Computed properties of NaLaRuH6 (F-43m)

NaLaRuH6 was built from KYRuH6 (F-43m; itself a constructed crystal) by replacing K by Na, then replacing Y by La.

Our DFT code relaxed the cell in r2SCAN, with our DFT code's soft PAW datasets, plane waves to 500 eV, Gaussian smearing of 0.02 eV. That geometry also served for G0W0@r2SCAN (VASP). A copy was also relaxed with PBEsol (VASP).

Computing times, on virtual CPUs of a shared AMD EPYC server
Method | k-points | One run
r2SCAN (our DFT code) | 7×7×7 | 19 s on 1 CPU
PBEsol (VASP) | 7×7×7 | not given
r2SCAN+SOC (our DFT code) | 7×7×7 | 26 s on 1 CPU
TM (VASP) | 7×7×7 | not given
HSE06 (our DFT code) | 3×3×3 | 22 s on 1 CPU
DD-RSH-CAM+SOC (our DFT code) | 4×4×4 | 2.7 min on 2 CPUs
G0W0@r2SCAN (VASP) | 4×4×4 | not given
evGW0@r2SCAN (VASP) | 4×4×4 | not given
RPA@r2SCAN (VASP) | n/a | not given
One run is the wall time to compute the 9-atom cell from scratch, at fixed geometry with those k-points, plus any analysis of its bands, orbitals and charges, which differs between methods. One run of DD-RSH-CAM+SOC (our DFT code) leaves out the run for its permittivity. Semilocal runs correct the energies, forces and stresses of HSE06 (our DFT code) for a coarse k-mesh, and a single run's time leaves them out. The RPA's time for a cell covers about twenty starts of its program, on the primitive cell and several k-meshes, which count as one run.

The G0W0@r2SCAN gap is rough, as its basis and k-mesh aren't fully converged.

Band gap (eV): r2SCAN gives 2.63, G0W0@r2SCAN gives 3.63, PBEsol gives 2.20
Formation energy (eV/atom): r2SCAN gives −0.602, PBEsol gives −0.547
Volume per atom (Å³): r2SCAN gives 10.77, PBEsol gives 10.44
Mean static permittivity: r2SCAN gives 11.9, PBEsol gives 12.2

In r2SCAN the gap is indirect; the valence edge is mainly Ru d; the conduction edge is mainly Ru d and La d. The self-consistent evGW0@r2SCAN in the program VASP gives a band gap of 3.89 eV. The hybrid DD-RSH-CAM+SOC in our DFT code disagrees on the band gap, giving 4.66 eV.

At 0 K, r2SCAN finds no imaginary vibration at the zone centre. The RPA's numerical error is about 5 meV per atom in a crystal with a clear gap and 15 in one without, or at times three times that, so it doesn't resolve smaller differences. In RPA@r2SCAN (VASP), at the r2SCAN geometry, this crystal's formation energy from the elements is −0.502 eV/atom.

The crystal is cubic (F-43m). Its primitive cell in POSCAR format:
NaLaRuH6
1.0
-5.1563 0 0
-2.5782 -4.4655 0
-2.5782 -1.4885 4.2101
H Na La Ru
6 1 1 1
Direct
0.9839 0.5161 0.5161
0.9839 0.9839 0.5161
0.5161 0.9839 0.9839
0.5161 0.5161 0.9839
0.5161 0.9839 0.5161
0.9839 0.5161 0.9839
0 0 0
0.5 0.5 0.5
0.75 0.75 0.75